Relaxed structures: Fm-3m MgO(100) on P42/m PdS(001)

9 cells of MgO(100) on 2 of PdS(001), with [01-1] along [110]; the film is strained by +2.7% and +2.7% in the plane and −1.2% along its normal. The learned potential PET-MAD placed the film on the substrate, for up to three pairs of terminations. DFT then relaxed up to 6 Å on each side of the interface, with the rest of the substrate held and the rest of the film rigid, and the same atoms of each slab alone.

The interface (81 Mg, 81 O, 56 Pd and 56 S atoms), relaxed in r2SCAN+rVV10:
274
Lattice="6.4478 6.4478 0 -6.4478 6.4478 0 0 0 53.76" pbc="T T F"
Pd -2.421 5.807 6.609
Pd -3.042 3.174 7.024
Pd 3.247 3.256 6.969
S -0.838 4.191 7.032
S 2.305 5.372 7.198
S -4.455 5.189 7.326
S 4.331 7.507 7.298
Pd -0.005 0.051 7.427
Pd 0.211 6.353 7.36
S -1.878 7.766 7.479
S 1.319 1.99 7.586
S 1.331 8.425 7.59
S -1.2 10.928 7.584
Pd 0.001 3.245 9.024
Pd 0.03 9.654 9.107
Pd -3.1 4.891 9.204
Pd 3.51 4.945 9.168
Pd 3.013 7.947 9.2
Pd -3.446 8.016 9.224
S 1.186 2.03 10.649
S -1.254 4.435 10.597
S 1.229 8.422 10.675
S -1.199 10.885 10.668
Pd -0.014 6.425 10.807
Pd -6.44 6.451 10.832
S 1.987 5.209 10.946
S -4.461 5.212 10.992
S -1.981 7.683 10.984
S 4.48 7.674 10.981
Pd -1.661 3.022 12.471
Pd 1.661 3.426 12.471
Pd -3.224 6.448 12.471
Pd 3.224 6.448 12.471
Pd -1.661 9.47 12.471
Pd 1.661 9.874 12.471
S -4.464 5.201 13.986
S 1.984 5.201 13.986
S -1.984 7.695 13.986
S 4.464 7.695 13.986
Pd 0 0 14.125
Pd 0 6.448 14.125
S 1.247 1.984 14.264
S -1.247 4.464 14.264
S 1.247 8.431 14.264
S -1.247 10.912 14.264
Pd 0 3.224 15.779
Pd -3.022 4.787 15.779
Pd 3.426 4.787 15.779
Pd -3.426 8.108 15.779
Pd 3.022 8.108 15.779
Pd 0 9.672 15.779
S 1.247 1.984 17.294
S -1.247 4.464 17.294
S 1.247 8.431 17.294
S -1.247 10.912 17.294
Pd 0 0 17.433
Pd 0 6.448 17.433
S -4.464 5.201 17.572
S 1.984 5.201 17.572
S -1.984 7.695 17.572
S 4.464 7.695 17.572
Pd -1.661 3.022 19.087
Pd 1.661 3.426 19.087
Pd -3.224 6.448 19.087
Pd 3.224 6.448 19.087
Pd -1.661 9.47 19.087
Pd 1.661 9.874 19.087
S -4.464 5.201 20.602
S 1.984 5.201 20.602
S -1.984 7.695 20.602
S 4.464 7.695 20.602
Pd 0 0 20.741
Pd 0 6.448 20.741
S 1.247 1.984 20.879
S -1.247 4.464 20.879
S 1.247 8.431 20.879
S -1.247 10.912 20.879
Pd 0 3.224 22.394
Pd -3.022 4.787 22.394
Pd 3.426 4.787 22.394
Pd -3.426 8.108 22.394
Pd 3.022 8.108 22.394
Pd 0 9.672 22.394
S -1.238 4.536 23.848
S 1.246 1.963 23.892
S -1.219 10.904 23.924
Pd -6.411 6.423 24.042
Pd -0.01 6.505 24.006
S 1.271 8.482 23.971
S 1.938 5.211 24.094
S 4.507 7.698 24.088
S -2.003 7.703 24.246
S -4.43 5.194 24.303
Pd -1.578 3.061 25.569
Pd 1.476 3.497 25.604
Pd 3.243 6.426 25.564
Pd -1.448 9.438 25.722
Pd -3.238 6.485 25.836
Pd 1.647 9.92 25.881
S 4.51 7.674 26.945
S 1.993 5.221 27.116
S -1.336 4.59 27.347
S -1.961 7.793 27.321
Pd -0.009 0.015 27.37
S -4.468 5.245 27.418
S 1.129 2.178 27.531
Pd 0.087 6.5 27.459
S -1.071 10.796 27.661
S 1.323 8.513 27.807
Pd 3.223 3.335 27.88
Pd 3.471 8.443 28.681
Pd -0.245 3.392 28.901
O -1.279 4.522 30.584
Mg -3.543 4.647 30.603
Mg -5.648 6.697 30.639
Mg -1.33 6.779 30.628
Mg 0.76 8.905 30.578
Mg -1.329 11.01 30.593
O 0.76 2.443 30.653
O 2.96 4.579 30.713
O -3.483 6.738 30.667
O 0.825 6.741 30.71
Mg 2.952 6.656 30.705
O 5.082 6.74 30.713
Mg -3.454 8.868 30.654
O -1.34 8.875 30.694
O 2.943 8.943 30.685
O 0.801 11.048 30.688
Mg 0.91 4.699 30.778
Mg -1.373 2.334 30.881
O -3.469 4.585 32.729
Mg -3.488 6.733 32.728
O -1.338 6.714 32.737
O -5.644 6.751 32.745
O -3.504 8.879 32.749
Mg -1.331 8.891 32.735
Mg 0.801 11.029 32.728
O -1.351 2.442 32.813
Mg 0.824 2.434 32.772
Mg -1.341 4.596 32.755
O 0.807 4.582 32.778
Mg 2.989 4.567 32.77
O 2.958 6.747 32.766
Mg 5.108 6.688 32.777
Mg 0.803 6.773 32.76
O 0.812 8.893 32.754
Mg 2.916 8.901 32.775
O -1.341 11.029 32.762
Mg -1.344 2.438 34.84
O 0.811 2.436 34.834
Mg -3.49 4.593 34.819
O -1.342 4.591 34.831
Mg 0.809 4.59 34.829
O 2.96 4.584 34.831
Mg -5.636 6.734 34.821
O -3.489 6.734 34.82
Mg -1.343 6.735 34.819
O 0.806 6.741 34.829
Mg 2.955 6.737 34.827
O 5.107 6.731 34.835
Mg -3.488 8.878 34.824
O -1.342 8.88 34.822
Mg 0.803 8.892 34.827
O 2.951 8.891 34.834
Mg -1.336 11.028 34.828
O 0.813 11.038 34.821
O -1.341 2.438 36.896
Mg 0.808 2.438 36.896
O -3.49 4.587 36.896
Mg -1.341 4.587 36.896
O 0.808 4.587 36.896
Mg 2.958 4.587 36.896
O -5.64 6.737 36.896
Mg -3.49 6.737 36.896
O -1.341 6.737 36.896
Mg 0.808 6.737 36.896
O 2.958 6.737 36.896
Mg 5.107 6.737 36.896
O -3.49 8.886 36.896
Mg -1.341 8.886 36.896
O 0.808 8.886 36.896
Mg 2.958 8.886 36.896
O -1.341 11.035 36.896
Mg 0.808 11.035 36.896
Mg -1.341 2.438 38.963
O 0.808 2.438 38.963
Mg -3.49 4.587 38.963
O -1.341 4.587 38.963
Mg 0.808 4.587 38.963
O 2.958 4.587 38.963
Mg -5.64 6.737 38.963
O -3.49 6.737 38.963
Mg -1.341 6.737 38.963
O 0.808 6.737 38.963
Mg 2.958 6.737 38.963
O 5.107 6.737 38.963
Mg -3.49 8.886 38.963
O -1.341 8.886 38.963
Mg 0.808 8.886 38.963
O 2.958 8.886 38.963
Mg -1.341 11.035 38.963
O 0.808 11.035 38.963
O -1.341 2.438 41.03
Mg 0.808 2.438 41.03
O -3.49 4.587 41.03
Mg -1.341 4.587 41.03
O 0.808 4.587 41.03
Mg 2.958 4.587 41.03
O -5.64 6.737 41.03
Mg -3.49 6.737 41.03
O -1.341 6.737 41.03
Mg 0.808 6.737 41.03
O 2.958 6.737 41.03
Mg 5.107 6.737 41.03
O -3.49 8.886 41.03
Mg -1.341 8.886 41.03
O 0.808 8.886 41.03
Mg 2.958 8.886 41.03
O -1.341 11.035 41.03
Mg 0.808 11.035 41.03
Mg -1.343 2.437 43.099
O 0.807 2.436 43.084
Mg -3.493 4.586 43.099
O -1.343 4.585 43.084
Mg 0.806 4.586 43.099
O 2.956 4.585 43.084
Mg -5.642 6.735 43.099
O -3.492 6.735 43.084
Mg -1.343 6.735 43.099
O 0.807 6.735 43.084
Mg 2.955 6.735 43.099
O 5.105 6.735 43.084
Mg -3.493 8.884 43.099
O -1.343 8.884 43.084
Mg 0.806 8.884 43.099
O 2.956 8.884 43.084
Mg -1.343 11.034 43.099
O 0.807 11.033 43.084
O -1.343 2.436 45.149
O -3.493 4.585 45.149
O 0.806 4.585 45.149
O -5.642 6.734 45.149
O -1.343 6.734 45.149
O 2.955 6.734 45.149
O -3.493 8.883 45.149
O 0.806 8.883 45.149
O -1.343 11.033 45.149
Mg 0.808 2.437 45.167
Mg -1.341 4.586 45.167
Mg 2.958 4.586 45.167
Mg -3.49 6.735 45.167
Mg 0.808 6.735 45.167
Mg 5.107 6.735 45.167
Mg -1.341 8.884 45.167
Mg 2.958 8.884 45.167
Mg 0.808 11.034 45.167
Mg -1.341 2.435 47.226
O 0.808 2.435 47.248
Mg -3.49 4.584 47.226
O -1.342 4.584 47.248
Mg 0.808 4.584 47.226
O 2.957 4.584 47.248
Mg -5.64 6.733 47.226
O -3.491 6.734 47.248
Mg -1.341 6.733 47.226
O 0.807 6.734 47.248
Mg 2.958 6.733 47.226
O 5.106 6.734 47.248
Mg -3.49 8.883 47.226
O -1.342 8.883 47.248
Mg 0.808 8.883 47.226
O 2.957 8.883 47.248
Mg -1.341 11.032 47.226
O 0.808 11.032 47.248

The strained slab of Fm-3m MgO(100) alone (81 Mg and 81 O atoms), relaxed in r2SCAN+rVV10:
162
Lattice="6.4478 6.4478 0 -6.4478 6.4478 0 0 0 30.24" pbc="T T F"
O 0.804 2.466 6.82
O -1.345 4.616 6.82
O 2.954 4.616 6.82
O -3.494 6.765 6.82
O 0.804 6.765 6.82
O 5.103 6.765 6.82
O -1.345 8.914 6.82
O 2.954 8.914 6.82
O 0.804 11.063 6.82
Mg -1.345 2.466 6.864
Mg -3.494 4.616 6.864
Mg 0.804 4.616 6.864
Mg -5.644 6.765 6.864
Mg -1.345 6.765 6.864
Mg 2.954 6.765 6.864
Mg -3.494 8.914 6.864
Mg 0.804 8.914 6.864
Mg -1.345 11.063 6.864
O -1.345 2.466 8.918
Mg 0.804 2.466 8.91
O -3.494 4.616 8.918
Mg -1.345 4.616 8.91
O 0.804 4.616 8.918
Mg 2.954 4.616 8.91
O -5.644 6.765 8.918
Mg -3.494 6.765 8.91
O -1.345 6.765 8.918
Mg 0.804 6.765 8.91
O 2.954 6.765 8.918
Mg 5.103 6.765 8.91
O -3.494 8.914 8.918
Mg -1.345 8.914 8.91
O 0.804 8.914 8.918
Mg 2.954 8.914 8.91
O -1.345 11.063 8.918
Mg 0.804 11.063 8.91
Mg -1.345 2.466 10.985
O 0.804 2.467 10.983
Mg -3.494 4.616 10.985
O -1.345 4.616 10.983
Mg 0.804 4.616 10.985
O 2.954 4.616 10.983
Mg -5.644 6.765 10.985
O -3.494 6.765 10.983
Mg -1.345 6.765 10.985
O 0.804 6.765 10.983
Mg 2.954 6.765 10.985
O 5.103 6.765 10.983
Mg -3.494 8.914 10.985
O -1.345 8.914 10.983
Mg 0.804 8.914 10.985
O 2.954 8.914 10.983
Mg -1.345 11.064 10.985
O 0.804 11.064 10.983
O -1.345 2.467 13.053
Mg 0.804 2.467 13.053
O -3.494 4.616 13.053
Mg -1.345 4.616 13.053
O 0.804 4.616 13.053
Mg 2.954 4.616 13.053
O -5.643 6.765 13.053
Mg -3.494 6.765 13.053
O -1.345 6.765 13.053
Mg 0.804 6.765 13.053
O 2.954 6.765 13.053
Mg 5.103 6.765 13.053
O -3.494 8.915 13.053
Mg -1.345 8.915 13.053
O 0.804 8.915 13.053
Mg 2.954 8.915 13.053
O -1.345 11.064 13.053
Mg 0.804 11.064 13.053
Mg -1.345 2.467 15.12
O 0.804 2.467 15.12
Mg -3.494 4.616 15.12
O -1.345 4.616 15.12
Mg 0.804 4.616 15.12
O 2.954 4.616 15.12
Mg -5.643 6.765 15.12
O -3.494 6.765 15.12
Mg -1.345 6.765 15.12
O 0.804 6.765 15.12
Mg 2.954 6.765 15.12
O 5.103 6.765 15.12
Mg -3.494 8.915 15.12
O -1.345 8.915 15.12
Mg 0.804 8.915 15.12
O 2.954 8.915 15.12
Mg -1.345 11.064 15.12
O 0.804 11.064 15.12
O -1.345 2.467 17.187
Mg 0.804 2.467 17.187
O -3.494 4.616 17.187
Mg -1.345 4.616 17.187
O 0.804 4.616 17.187
Mg 2.954 4.616 17.187
O -5.643 6.765 17.187
Mg -3.494 6.765 17.187
O -1.345 6.765 17.187
Mg 0.804 6.765 17.187
O 2.954 6.765 17.187
Mg 5.103 6.765 17.187
O -3.494 8.915 17.187
Mg -1.345 8.915 17.187
O 0.804 8.915 17.187
Mg 2.954 8.915 17.187
O -1.345 11.064 17.187
Mg 0.804 11.064 17.187
O 0.803 2.465 19.241
O -1.347 4.614 19.241
O 2.952 4.614 19.241
O -3.496 6.764 19.241
O 0.803 6.764 19.241
O 5.101 6.764 19.241
O -1.346 8.913 19.241
O 2.952 8.913 19.241
O 0.803 11.062 19.241
Mg -1.347 2.465 19.256
Mg -3.497 4.615 19.256
Mg 0.802 4.615 19.256
Mg -5.646 6.764 19.256
Mg -1.347 6.764 19.256
Mg 2.951 6.764 19.256
Mg -3.497 8.913 19.256
Mg 0.802 8.913 19.256
Mg -1.347 11.062 19.256
O -1.347 2.464 21.306
Mg 0.805 2.466 21.324
O -3.496 4.614 21.306
Mg -1.345 4.615 21.324
O 0.802 4.614 21.306
Mg 2.954 4.615 21.324
O -5.646 6.763 21.306
Mg -3.494 6.764 21.324
O -1.347 6.763 21.306
Mg 0.805 6.764 21.324
O 2.951 6.763 21.306
Mg 5.103 6.764 21.324
O -3.496 8.912 21.306
Mg -1.345 8.913 21.324
O 0.802 8.912 21.306
Mg 2.954 8.913 21.324
O -1.347 11.061 21.306
Mg 0.805 11.063 21.324
Mg -1.345 2.464 23.383
O 0.804 2.464 23.405
Mg -3.494 4.613 23.383
O -1.346 4.613 23.405
Mg 0.804 4.613 23.383
O 2.953 4.613 23.405
Mg -5.643 6.762 23.383
O -3.495 6.762 23.405
Mg -1.345 6.762 23.383
O 0.804 6.762 23.405
Mg 2.954 6.762 23.383
O 5.102 6.762 23.405
Mg -3.494 8.912 23.383
O -1.346 8.912 23.405
Mg 0.804 8.912 23.383
O 2.953 8.912 23.405
Mg -1.345 11.061 23.383
O 0.804 11.061 23.405
